Relaxed point defects in TiN4O12 (P21/c)

Each is one defect in a periodic cell, named by the atoms that it adds and removes. Nearby atoms may have rearranged, and its site needn't be the most stable one. Unless it was free, the lattice is the bulk crystal's, which may come from another functional.

Sb in place of one Ti atom (N32O96SbTi7, atomic moments summing to 0.9 μB), loosely relaxed in r2SCAN+rVV10:
136
Lattice="-5.7392 0 8.2086 -9.4718 0 -8.2871 0 -13.2315 0" pbc="T T T"
O -9.712 -3.148 -6.909
O -10.191 -11.529 -6.642
O -8.163 -0.176 -6.212
N -10.992 -5.964 -5.996
O -11.358 -12.955 -5.465
N -7.542 -0.842 -5.431
O -6.703 -3.755 -5.175
O -10.961 -6.734 -5.081
O -9.369 -9.341 -5.046
O -8.31 -5.222 -4.784
N -5.512 -10.014 -4.655
O -6.597 -9.506 -4.713
O -11.974 -2.415 -4.567
Sb -10.813 -10.982 -4.539
N -7.605 -4.323 -4.417
O -8.074 -1.407 -4.376
N -9.426 -8.824 -3.863
O -8.904 -11.862 -3.799
O -5.142 -10.858 -3.754
Ti -6.292 -2.28 -3.793
N -11.615 -3.253 -3.656
O -10.529 -3.758 -3.581
O -8.701 -7.941 -3.483
O -7.644 -3.776 -3.25
O -6.115 -6.489 -3.215
O -10.337 -9.357 -3.085
O -5.61 -0.499 -3.008
N -9.469 -12.449 -2.767
O -3.174 -12.135 -2.756
O -12.589 -3.494 -2.819
O -4.956 -3.508 -2.794
O -10.746 -12.278 -2.695
O -13.034 -8.381 -2.374
O -5.444 -8.39 -2.319
N -6.09 -7.266 -2.307
O -11.06 -6.394 -2.151
O -3.46 -6.406 -2.098
O -8.836 -13.084 -1.967
N -13.848 -0.659 -1.918
N -6.205 -0.676 -1.861
O -6.857 -1.796 -1.848
O -7.359 -10.121 -1.389
N -10.434 -5.756 -1.352
O -9.172 -5.521 -1.424
O -1.569 -5.54 -1.37
N -2.832 -5.77 -1.299
O -14.31 -7.098 -1.23
O -6.704 -7.098 -1.169
O -9.579 -2.86 -1.061
O -13.805 -13.114 -1.01
O -12.294 -10.391 -0.995
O -1.977 -2.878 -1.023
O -6.157 -13.14 -0.945
O -4.684 -10.387 -0.927
O -11.187 -1.396 -0.666
O -9.418 -10.385 -0.631
O -1.837 -10.295 -0.634
N -8.336 -9.87 -0.559
O -3.576 -1.402 -0.633
N -0.742 -9.817 -0.544
O -14.837 -4.229 -0.451
Ti -13.63 -8.879 -0.439
Ti -6.034 -8.885 -0.383
O -7.226 -4.228 -0.415
O -10.966 -5.203 -0.29
N -10.481 -2.295 -0.302
N -2.877 -2.305 -0.267
O -3.363 -5.211 -0.24
N -12.334 -10.942 0.171
N -4.715 -10.931 0.241
O -11.841 -8.031 0.161
O -4.254 -8.022 0.217
O -7.988 -9.015 0.341
Ti -9.18 -4.35 0.311
O -0.368 -9.003 0.385
Ti -1.577 -4.358 0.359
O -11.636 -11.848 0.533
N -14.481 -3.384 0.456
N -6.866 -3.386 0.493
O -13.401 -2.867 0.524
O -4.004 -11.827 0.604
O -5.782 -2.88 0.567
O -1.281 -0.233 0.767
O -13.228 -10.367 0.934
O -2.921 -2.853 0.899
O -10.522 -2.847 0.862
O -8.981 -0.134 0.902
O -5.613 -10.363 1.003
O -8.509 -6.136 1.099
N -12.371 -7.473 1.221
O -0.901 -6.136 1.157
O -13.634 -7.698 1.288
O -6.051 -7.702 1.343
N -4.79 -7.463 1.274
O -7.841 -3.14 1.33
N -1.299 -12.693 1.687
N -8.965 -12.582 1.805
O -8.328 -11.454 1.788
O -11.743 -6.84 2.023
O -6.318 -0.198 2.004
O -4.169 -6.818 2.072
N -9.127 -5.966 2.234
O -9.78 -4.847 2.242
O -2.179 -4.849 2.292
O -10.287 -9.764 2.706
O -2.871 -9.674 2.731
O -12.025 -1.094 2.688
O -4.438 -1.099 2.718
N -5.697 -0.851 2.795
O -9.581 -12.752 2.941
O -9.098 -6.739 3.145
O -4.851 -3.762 3.072
O -7.624 -9.422 3.174
O -6.452 -5.234 3.466
N -3.81 -9.968 3.596
O -4.88 -9.418 3.583
Ti -8.931 -10.956 3.721
O -10.084 -2.408 3.677
N -5.752 -4.331 3.831
O -6.231 -1.41 3.853
O -7.133 -11.792 4.306
N -7.673 -8.88 4.343
Ti -4.452 -2.279 4.449
O -3.491 -10.877 4.462
O -8.64 -3.77 4.641
N -9.723 -3.259 4.576
O -6.986 -7.971 4.715
O -4.265 -6.496 5.006
O -5.798 -3.779 4.995
O -8.563 -9.47 5.098
O -3.763 -0.497 5.229
N -7.65 -12.36 5.367
N -4.225 -7.267 5.919
O -7.013 -13.002 6.154
O -5.039 -1.771 6.384
O -5.51 -10.067 6.826

Sb in place of one Ti atom (N32O96SbTi7, charge +1), loosely relaxed in HSE06:
136
Lattice="-5.7392 0 8.2086 -9.4718 0 -8.2871 0 -13.2315 0" pbc="T T T"
O -9.701 -3.126 -6.978
O -7.913 -7.73 -6.891
O -10.181 -11.473 -6.437
O -8.164 -0.197 -6.223
N -10.985 -5.956 -6.056
N -7.539 -0.856 -5.449
O -11.463 -12.74 -5.279
O -6.719 -3.762 -5.194
O -9.434 -9.432 -5.059
O -10.969 -6.726 -5.15
O -8.279 -5.238 -4.766
O -6.582 -9.547 -4.708
N -5.493 -10.028 -4.64
O -11.963 -2.38 -4.573
Sb -10.783 -10.952 -4.478
N -7.585 -4.333 -4.425
O -8.059 -1.388 -4.392
O -9.006 -11.825 -3.883
N -9.494 -8.847 -3.914
Ti -6.281 -2.296 -3.827
O -5.125 -10.855 -3.743
N -11.599 -3.219 -3.68
O -8.836 -7.937 -3.565
O -10.515 -3.702 -3.607
O -7.606 -3.786 -3.273
O -6.104 -6.529 -3.189
O -10.397 -9.43 -3.145
O -5.612 -0.516 -3.038
O -12.563 -3.48 -2.863
N -9.523 -12.384 -2.804
O -4.937 -3.488 -2.831
O -10.781 -12.133 -2.721
O -3.18 -12.129 -2.75
O -13.057 -8.378 -2.327
O -5.43 -8.396 -2.272
N -6.079 -7.289 -2.28
O -11.016 -6.415 -2.147
O -3.413 -6.403 -2.116
O -8.895 -13.017 -2.037
O -6.871 -1.786 -1.91
N -13.864 -0.669 -1.946
N -6.219 -0.682 -1.915
O -7.391 -10.071 -1.383
N -10.406 -5.758 -1.362
O -9.159 -5.514 -1.435
N -2.799 -5.761 -1.326
O -14.298 -7.095 -1.193
O -6.704 -7.125 -1.164
O -1.978 -2.868 -1.052
O -9.552 -2.847 -1.074
O -13.846 -13.135 -1.039
O -6.193 -13.145 -1.01
O -12.326 -10.369 -0.964
O -4.718 -10.399 -0.902
O -11.122 -1.376 -0.676
O -9.428 -10.314 -0.623
O -1.81 -10.328 -0.588
O -3.538 -1.39 -0.631
N -8.342 -9.828 -0.543
N -0.733 -9.825 -0.524
O -14.832 -4.23 -0.474
Ti -13.641 -8.869 -0.408
Ti -6.032 -8.886 -0.364
O -7.224 -4.232 -0.427
O -10.94 -5.204 -0.326
O -3.325 -5.217 -0.276
N -10.439 -2.286 -0.323
N -2.851 -2.3 -0.29
N -12.379 -10.946 0.177
O -11.876 -8.024 0.199
O -4.266 -8.026 0.236
N -4.74 -10.931 0.254
Ti -9.164 -4.343 0.284
Ti -1.56 -4.347 0.313
O -7.974 -9.016 0.363
O -0.369 -9.016 0.397
N -14.474 -3.383 0.412
O -11.688 -11.85 0.516
N -6.864 -3.397 0.469
O -13.397 -2.884 0.479
O -5.784 -2.906 0.543
O -4.027 -11.814 0.618
O -10.495 -2.845 0.82
O -13.271 -10.394 0.928
O -2.885 -2.852 0.86
O -8.987 -0.088 0.914
O -5.619 -10.365 1.013
O -1.398 -0.135 0.983
O -8.507 -6.122 1.076
O -0.898 -6.129 1.115
N -12.403 -7.48 1.249
O -6.045 -7.712 1.345
N -4.797 -7.474 1.28
O -7.828 -3.144 1.29
N -8.964 -12.561 1.826
O -8.319 -11.452 1.832
N -1.363 -12.59 1.862
O -11.792 -6.841 2.041
O -6.28 -0.207 1.99
O -4.181 -6.842 2.077
N -9.123 -5.953 2.195
O -9.771 -4.846 2.192
O -2.151 -4.847 2.237
O -10.281 -9.77 2.739
O -12.043 -1.122 2.654
O -4.423 -1.104 2.711
O -2.666 -9.765 2.789
N -5.673 -0.857 2.778
O -9.58 -12.734 2.944
O -9.099 -6.716 3.102
O -4.826 -3.769 3.066
O -7.601 -9.462 3.198
O -4.724 -9.519 3.528
O -6.398 -5.24 3.471
N -3.659 -10.009 3.621
Ti -8.92 -10.962 3.743
O -10.092 -2.403 3.65
N -5.711 -4.335 3.819
O -6.204 -1.41 3.817
O -7.144 -11.816 4.346
N -7.648 -8.905 4.347
Ti -4.436 -2.283 4.417
O -3.293 -10.843 4.532
N -9.719 -3.233 4.546
O -8.637 -3.718 4.614
O -6.947 -8.011 4.701
O -5.756 -3.774 4.965
O -8.538 -9.464 5.096
O -4.251 -6.499 5.062
O -3.766 -0.499 5.227
N -7.671 -12.366 5.391
N -4.225 -7.261 5.969
O -7.054 -13.002 6.184
O -5.038 -1.773 6.334
O -5.524 -10.042 6.841
O -7.291 -5.514 6.81

Sb in place of one Ti atom (N32O96SbTi7, atomic moments summing to 0.9 μB), loosely relaxed in HSE06:
136
Lattice="-5.7392 0 8.2086 -9.4718 0 -8.2871 0 -13.2315 0" pbc="T T T"
O -9.698 -3.157 -6.934
O -10.198 -11.525 -6.603
O -8.135 -0.188 -6.208
N -10.996 -5.95 -6.029
O -11.347 -12.938 -5.454
N -7.525 -0.854 -5.433
O -6.693 -3.768 -5.168
O -10.974 -6.709 -5.117
O -9.402 -9.353 -5.041
O -8.275 -5.225 -4.765
O -6.597 -9.544 -4.709
N -5.514 -10.032 -4.648
O -11.975 -2.411 -4.564
Sb -10.822 -10.976 -4.531
N -7.577 -4.329 -4.413
O -8.055 -1.41 -4.394
N -9.45 -8.834 -3.872
O -8.932 -11.855 -3.791
O -5.142 -10.863 -3.755
Ti -6.283 -2.288 -3.804
N -11.614 -3.236 -3.661
O -10.531 -3.722 -3.582
O -8.732 -7.953 -3.507
O -7.613 -3.778 -3.262
O -6.104 -6.518 -3.181
O -10.342 -9.363 -3.099
O -5.62 -0.51 -3.011
N -9.489 -12.434 -2.772
O -3.182 -12.118 -2.758
O -12.576 -3.484 -2.837
O -4.941 -3.499 -2.811
O -10.752 -12.259 -2.706
O -13.041 -8.388 -2.328
O -5.452 -8.398 -2.279
N -6.088 -7.284 -2.276
O -11.027 -6.388 -2.148
O -3.429 -6.396 -2.096
O -8.866 -13.067 -1.978
O -6.86 -1.798 -1.883
N -13.854 -0.674 -1.941
N -6.215 -0.689 -1.883
O -7.371 -10.114 -1.363
N -10.413 -5.749 -1.355
O -9.165 -5.507 -1.423
N -2.813 -5.759 -1.304
O -14.307 -7.113 -1.214
O -6.7 -7.113 -1.157
O -9.565 -2.849 -1.062
O -6.175 -13.165 -0.97
O -13.818 -13.141 -1.036
O -12.331 -10.389 -0.97
O -1.964 -2.866 -1.025
O -4.716 -10.386 -0.906
O -11.149 -1.392 -0.656
O -9.416 -10.35 -0.621
O -1.833 -10.259 -0.625
O -3.538 -1.399 -0.625
N -8.338 -9.855 -0.548
N -0.741 -9.799 -0.535
O -14.838 -4.233 -0.453
Ti -13.64 -8.882 -0.417
Ti -6.041 -8.891 -0.363
O -7.23 -4.234 -0.415
O -10.943 -5.203 -0.31
O -3.341 -5.208 -0.26
N -10.451 -2.29 -0.307
N -2.847 -2.3 -0.272
N -12.369 -10.943 0.18
N -4.744 -10.933 0.245
O -11.865 -8.03 0.183
O -4.277 -8.021 0.237
O -7.986 -9.01 0.341
Ti -1.569 -4.351 0.339
Ti -9.173 -4.342 0.293
O -0.365 -8.996 0.384
N -14.478 -3.4 0.445
O -11.678 -11.846 0.527
N -6.867 -3.404 0.484
O -13.4 -2.902 0.515
O -4.042 -11.827 0.597
O -5.785 -2.916 0.559
O -10.491 -2.845 0.841
O -1.269 -0.207 0.798
O -13.247 -10.375 0.938
O -2.889 -2.85 0.878
O -8.969 -0.105 0.928
O -5.626 -10.371 1.004
O -8.516 -6.122 1.087
O -0.907 -6.125 1.141
N -12.393 -7.479 1.228
O -13.643 -7.712 1.292
O -6.058 -7.719 1.345
N -4.811 -7.471 1.279
O -7.829 -3.15 1.307
N -1.29 -12.68 1.717
N -8.96 -12.566 1.83
O -8.33 -11.449 1.825
O -11.778 -6.844 2.023
O -6.286 -0.209 2.008
O -4.202 -6.825 2.07
N -9.133 -5.949 2.204
O -9.775 -4.84 2.202
O -2.171 -4.844 2.251
O -10.303 -9.776 2.726
O -12.021 -1.111 2.691
O -4.431 -1.115 2.719
O -2.87 -9.678 2.752
N -5.676 -0.862 2.792
O -9.576 -12.737 2.947
O -9.115 -6.711 3.113
O -4.84 -3.775 3.08
O -7.647 -9.427 3.182
O -6.42 -5.236 3.485
N -3.798 -9.978 3.601
O -4.866 -9.446 3.587
Ti -8.937 -10.95 3.734
O -10.084 -2.403 3.683
N -5.726 -4.336 3.835
O -6.209 -1.412 3.834
O -7.155 -11.792 4.324
N -7.694 -8.879 4.334
Ti -4.444 -2.286 4.435
O -3.477 -10.878 4.454
O -8.641 -3.734 4.639
N -9.721 -3.243 4.572
O -7.016 -7.971 4.693
O -4.251 -6.525 5.043
O -5.766 -3.779 4.983
O -8.569 -9.461 5.087
O -3.769 -0.51 5.224
N -7.672 -12.351 5.369
N -4.221 -7.284 5.954
O -7.046 -12.995 6.148
O -5.036 -1.776 6.348
O -5.521 -10.054 6.849
O -7.302 -5.523 6.837

Sb in place of one Ti atom (N32O96SbTi7, charge -1), loosely relaxed in HSE06:
136
Lattice="-5.7392 0 8.2086 -9.4718 0 -8.2871 0 -13.2315 0" pbc="T T T"
O -9.755 -3.287 -6.86
O -8.113 -0.15 -6.188
O -11.209 -12.727 -5.656
N -7.522 -0.847 -5.429
O -11.088 -6.713 -5.094
O -6.673 -3.801 -5.139
Sb -10.484 -10.811 -4.805
O -6.565 -9.608 -4.795
N -5.479 -10.074 -4.693
O -8.261 -5.256 -4.739
O -11.958 -2.353 -4.591
O -8.965 -8.421 -4.509
N -7.573 -4.35 -4.392
O -8.063 -1.431 -4.41
O -5.104 -10.859 -3.759
Ti -6.301 -2.29 -3.796
O -8.466 -11.844 -3.674
N -11.577 -3.178 -3.698
O -10.493 -3.663 -3.64
N -9.31 -8.594 -3.345
O -7.635 -3.773 -3.255
O -10.538 -12.137 -3.122
O -10.305 -9.404 -3.103
O -6.147 -6.466 -3.116
O -5.63 -0.518 -3.003
N -9.284 -12.39 -2.897
O -12.522 -3.433 -2.853
O -4.966 -3.514 -2.793
O -3.18 -12.098 -2.721
O -8.769 -8.067 -2.381
O -13.042 -8.386 -2.339
O -5.66 -8.424 -2.287
N -6.134 -7.231 -2.209
O -11.045 -6.321 -2.174
O -3.421 -6.494 -2.12
O -8.978 -13.12 -1.988
O -6.892 -1.795 -1.888
N -13.842 -0.66 -1.922
N -6.245 -0.687 -1.883
N -10.436 -5.704 -1.362
O -1.585 -5.581 -1.372
O -9.196 -5.427 -1.43
N -2.833 -5.831 -1.327
O -7.386 -10.282 -1.195
O -14.309 -7.114 -1.222
O -6.218 -13.161 -0.973
O -13.817 -13.145 -1.004
O -12.396 -10.436 -0.999
O -6.569 -6.988 -1.031
O -1.993 -2.91 -1.034
O -9.641 -2.815 -1.037
O -4.758 -10.359 -0.927
O -1.95 -9.972 -0.651
O -3.612 -1.479 -0.698
O -11.242 -1.384 -0.609
O -9.458 -10.409 -0.51
N -8.377 -9.923 -0.46
N -0.815 -9.649 -0.533
O -14.902 -4.238 -0.451
Ti -13.655 -8.895 -0.431
O -7.277 -4.154 -0.391
Ti -6.11 -8.9 -0.341
O -3.39 -5.268 -0.307
O -10.967 -5.209 -0.288
N -2.92 -2.368 -0.318
N -10.53 -2.274 -0.274
N -12.416 -10.968 0.159
N -4.759 -10.928 0.216
O -11.854 -8.066 0.157
O -4.327 -8.021 0.244
O -8.04 -8.978 0.34
Ti -1.634 -4.393 0.336
Ti -9.218 -4.311 0.309
O -0.349 -8.967 0.443
O -11.721 -11.865 0.515
O -4.062 -11.841 0.525
N -14.545 -3.461 0.497
N -6.935 -3.332 0.522
O -13.472 -2.953 0.588
O -5.864 -2.821 0.608
O -3.012 -2.935 0.819
O -0.749 -11.835 0.914
O -13.28 -10.384 0.924
O -10.557 -2.842 0.871
O -1.297 -0.694 0.887
O -5.607 -10.369 1.01
O -8.971 -0.151 0.953
O -8.516 -6.087 1.082
N -12.372 -7.504 1.199
O -1.002 -6.161 1.159
O -13.625 -7.707 1.263
N -4.852 -7.482 1.291
O -7.901 -3.113 1.35
N -1.253 -12.841 1.426
O -6.088 -7.765 1.398
O -8.29 -11.509 1.847
N -8.945 -12.61 1.854
O -11.747 -6.879 1.995
O -6.269 -0.176 2.018
O -4.249 -6.803 2.061
N -9.137 -5.947 2.2
O -9.806 -4.853 2.216
O -2.261 -4.855 2.246
N -1.624 -5.969 2.274
O -2.93 -9.516 2.493
O -10.254 -9.839 2.685
O -12.018 -1.116 2.703
O -4.41 -1.067 2.73
N -5.656 -0.824 2.803
O -9.568 -12.763 2.971
O -9.103 -6.722 3.097
O -4.83 -3.727 3.074
O -7.589 -9.49 3.168
N -3.618 -9.962 3.441
O -6.407 -5.187 3.481
Ti -8.906 -10.972 3.746
O -4.76 -9.653 3.658
O -10.091 -2.416 3.707
N -5.706 -4.293 3.833
O -6.186 -1.382 3.844
O -3.011 -10.809 4.222
N -7.666 -8.887 4.29
O -7.137 -11.813 4.373
Ti -4.412 -2.243 4.44
O -6.979 -7.978 4.628
N -9.744 -3.266 4.593
O -8.671 -3.777 4.658
O -8.581 -9.414 5.035
O -4.26 -6.526 5.034
O -5.733 -3.751 4.988
O -3.766 -0.47 5.242
N -7.671 -12.349 5.423
N -4.224 -7.288 5.944
O -7.067 -12.988 6.222
O -5.007 -1.775 6.352
O -5.628 -9.931 6.821

Te in place of one Ti atom (N32O96TeTi7), loosely relaxed in r2SCAN+rVV10:
136
Lattice="-5.7392 0 8.2086 -9.4718 0 -8.2871 0 -13.2315 0" pbc="T T T"
O -9.696 -3.124 -6.947
O -10.276 -11.382 -6.36
O -8.17 -0.155 -6.218
N -10.989 -5.959 -6.017
N -7.538 -0.822 -5.444
O -11.451 -12.862 -5.28
O -6.671 -3.73 -5.204
O -10.969 -6.73 -5.103
O -9.48 -9.348 -4.997
O -8.293 -5.185 -4.846
N -5.539 -10.078 -4.663
O -6.64 -9.609 -4.748
O -11.957 -2.407 -4.576
N -7.581 -4.301 -4.458
Te -10.891 -10.861 -4.388
O -8.062 -1.405 -4.396
O -9.061 -11.859 -3.825
N -9.295 -8.707 -3.848
O -8.507 -7.803 -3.762
Ti -6.271 -2.266 -3.813
O -5.154 -10.889 -3.738
N -11.593 -3.246 -3.668
O -10.505 -3.747 -3.597
O -7.62 -3.773 -3.283
O -6.099 -6.462 -3.234
O -5.589 -0.496 -3.012
O -10.009 -9.145 -2.883
O -12.565 -3.494 -2.829
O -4.931 -3.499 -2.82
N -9.488 -12.515 -2.729
O -3.173 -12.147 -2.731
O -10.727 -12.431 -2.515
O -13.03 -8.429 -2.418
O -5.462 -8.386 -2.36
N -6.09 -7.252 -2.337
O -11.031 -6.399 -2.175
O -3.463 -6.382 -2.115
O -8.698 -13.11 -2.045
O -6.814 -1.815 -1.853
N -13.845 -0.666 -1.917
N -6.169 -0.691 -1.859
O -7.352 -10.13 -1.406
N -10.413 -5.765 -1.366
O -9.151 -5.531 -1.429
O -14.292 -7.122 -1.286
N -2.829 -5.748 -1.318
O -6.704 -7.087 -1.199
O -9.554 -2.871 -1.065
O -13.815 -13.122 -1.006
O -12.296 -10.413 -1.04
O -1.959 -2.865 -1.044
O -6.117 -13.165 -0.936
O -4.676 -10.368 -0.938
O -11.17 -1.413 -0.675
O -9.377 -10.477 -0.596
O -1.824 -10.374 -0.582
N -8.32 -9.911 -0.557
O -3.543 -1.375 -0.643
N -0.743 -9.858 -0.537
Ti -13.636 -8.902 -0.482
O -14.816 -4.24 -0.465
Ti -6.037 -8.873 -0.411
O -7.207 -4.241 -0.413
O -10.952 -5.216 -0.307
O -3.354 -5.183 -0.26
N -10.462 -2.31 -0.31
N -2.848 -2.284 -0.281
N -12.344 -10.969 0.127
O -11.836 -8.06 0.122
N -4.727 -10.92 0.225
O -4.262 -8.007 0.191
O -7.99 -9.028 0.322
Ti -9.165 -4.361 0.307
Ti -1.562 -4.348 0.338
O -0.367 -9.01 0.36
N -14.46 -3.381 0.429
O -11.646 -11.87 0.494
N -6.854 -3.394 0.495
O -13.378 -2.869 0.496
O -4.027 -11.823 0.591
O -5.773 -2.882 0.572
O -13.25 -10.4 0.878
O -10.509 -2.863 0.853
O -2.891 -2.83 0.885
O -8.983 -0.119 0.906
O -1.346 -0.043 0.93
O -5.635 -10.354 0.977
O -8.512 -6.15 1.096
O -0.901 -6.137 1.135
O -13.633 -7.731 1.247
N -12.368 -7.507 1.184
N -4.805 -7.428 1.234
O -6.065 -7.671 1.302
O -7.831 -3.15 1.329
N -8.961 -12.577 1.819
O -8.314 -11.455 1.819
N -1.39 -12.572 1.896
O -11.745 -6.878 1.992
O -4.189 -6.762 2.018
O -6.313 -0.198 2.01
N -9.134 -5.978 2.228
O -9.783 -4.856 2.231
O -2.16 -4.834 2.276
O -10.315 -9.814 2.704
O -2.958 -9.73 2.731
O -12.017 -1.058 2.672
O -4.429 -1.096 2.716
N -5.689 -0.85 2.798
O -9.583 -12.754 2.952
O -9.114 -6.75 3.14
O -4.832 -3.763 3.065
O -7.68 -9.401 3.183
O -4.981 -9.255 3.448
N -4.014 -9.98 3.508
O -6.437 -5.234 3.455
Ti -8.938 -10.964 3.746
O -10.065 -2.386 3.655
N -5.733 -4.335 3.822
O -6.219 -1.412 3.856
O -7.14 -11.801 4.319
O -3.896 -10.973 4.286
N -7.705 -8.871 4.357
Ti -4.435 -2.28 4.442
O -8.614 -3.741 4.615
N -9.701 -3.239 4.551
O -7.032 -7.948 4.72
O -4.222 -6.531 4.954
O -5.773 -3.788 4.99
O -8.559 -9.491 5.134
O -3.752 -0.5 5.237
N -7.649 -12.368 5.383
N -4.203 -7.301 5.867
O -7.004 -13.009 6.166
O -5.032 -1.781 6.376
O -5.528 -10.1 6.81
O -7.303 -5.529 6.819

Te in place of one Ti atom (N32O96TeTi7, charge +1, atomic moments summing to 0.9 μB), loosely relaxed in r2SCAN+rVV10:
136
Lattice="-5.7392 0 8.2086 -9.4718 0 -8.2871 0 -13.2315 0" pbc="T T T"
O -9.68 -3.109 -6.969
N -10.833 -12.613 -6.275
O -10.301 -11.377 -6.29
O -8.168 -0.102 -6.185
N -10.969 -5.977 -6.039
N -7.537 -0.796 -5.43
O -6.709 -3.726 -5.237
O -11.277 -12.911 -5.101
O -10.962 -6.763 -5.133
O -9.455 -9.369 -5
O -8.314 -5.194 -4.86
O -6.665 -9.617 -4.755
N -5.568 -10.099 -4.666
O -11.941 -2.414 -4.559
N -7.603 -4.305 -4.48
O -8.056 -1.358 -4.368
Te -10.745 -10.85 -4.313
O -9.046 -11.775 -3.781
O -5.206 -10.929 -3.75
N -9.252 -8.722 -3.84
O -8.54 -7.772 -3.773
Ti -6.269 -2.29 -3.834
O -10.516 -3.778 -3.571
N -11.596 -3.263 -3.65
O -7.629 -3.782 -3.302
O -6.11 -6.465 -3.237
O -5.569 -0.524 -3.032
O -9.895 -9.257 -2.864
O -12.578 -3.501 -2.821
O -4.931 -3.508 -2.84
O -3.219 -12.193 -2.717
N -9.469 -12.455 -2.635
O -13 -8.458 -2.452
O -10.696 -12.282 -2.429
O -5.483 -8.397 -2.372
N -6.098 -7.255 -2.342
O -10.991 -6.459 -2.177
O -3.47 -6.359 -2.13
O -8.685 -13.08 -2.003
O -6.817 -1.817 -1.873
N -13.854 -0.656 -1.911
N -6.152 -0.706 -1.881
O -7.38 -10.127 -1.374
N -10.384 -5.796 -1.378
O -9.124 -5.552 -1.44
O -14.244 -7.133 -1.319
N -2.824 -5.737 -1.332
O -6.701 -7.088 -1.196
O -12.282 -10.427 -1.064
O -9.518 -2.877 -1.085
O -1.959 -2.871 -1.051
O -6.095 -13.173 -0.962
O -13.84 -13.114 -0.996
O -4.7 -10.382 -0.959
O -11.115 -1.396 -0.714
O -1.795 -10.396 -0.614
N -0.715 -9.876 -0.569
O -3.536 -1.38 -0.627
O -9.387 -10.459 -0.515
N -8.325 -9.899 -0.498
Ti -13.608 -8.911 -0.501
O -14.8 -4.241 -0.476
Ti -6.034 -8.868 -0.42
O -7.193 -4.244 -0.415
O -10.935 -5.234 -0.335
O -3.34 -5.175 -0.268
N -10.431 -2.311 -0.34
N -2.839 -2.293 -0.276
N -12.333 -10.996 0.101
O -11.817 -8.082 0.111
O -4.243 -7.98 0.133
N -4.719 -10.92 0.209
O -0.338 -9.044 0.341
Ti -9.151 -4.372 0.29
Ti -1.54 -4.35 0.327
O -7.97 -9.019 0.369
N -14.446 -3.368 0.406
O -11.632 -11.897 0.459
N -6.851 -3.393 0.492
O -13.37 -2.843 0.459
O -4.018 -11.824 0.569
O -5.774 -2.872 0.573
O -10.509 -2.871 0.816
O -13.241 -10.433 0.851
O -2.869 -2.84 0.89
O -8.95 -0.114 0.899
O -5.597 -10.33 0.985
O -1.388 -0.066 1.043
O -8.49 -6.152 1.091
O -0.898 -6.16 1.108
O -13.618 -7.756 1.23
N -12.351 -7.528 1.172
N -4.765 -7.399 1.182
O -6.022 -7.66 1.291
O -7.835 -3.154 1.321
N -8.946 -12.586 1.822
O -8.303 -11.461 1.849
O -11.732 -6.899 1.981
O -4.138 -6.727 1.952
O -6.262 -0.151 2.009
N -9.124 -5.982 2.218
O -9.785 -4.869 2.212
O -2.112 -4.84 2.274
O -3.283 -9.674 2.552
O -10.334 -9.831 2.717
O -12.032 -1.074 2.652
O -4.388 -1.069 2.722
N -5.65 -0.819 2.794
O -9.591 -12.778 2.94
O -9.103 -6.753 3.132
O -4.81 -3.752 3.061
N -4.241 -9.897 3.336
O -7.692 -9.42 3.277
O -6.399 -5.242 3.441
O -5.086 -9.004 3.502
O -10.074 -2.413 3.621
Ti -8.973 -11 3.767
N -5.714 -4.33 3.811
O -6.193 -1.39 3.838
O -4.333 -10.971 3.945
O -7.176 -11.81 4.364
Ti -4.423 -2.274 4.436
N -7.781 -8.903 4.458
N -9.702 -3.254 4.526
O -8.614 -3.749 4.595
O -7.119 -7.99 4.868
O -4.176 -6.553 4.918
O -5.774 -3.773 4.972
O -8.674 -9.523 5.178
O -3.742 -0.479 5.253
N -7.692 -12.394 5.418
N -4.162 -7.318 5.835
O -7.045 -13.025 6.207
O -5.038 -1.768 6.366
O -5.505 -10.095 6.768
O -7.297 -5.529 6.801
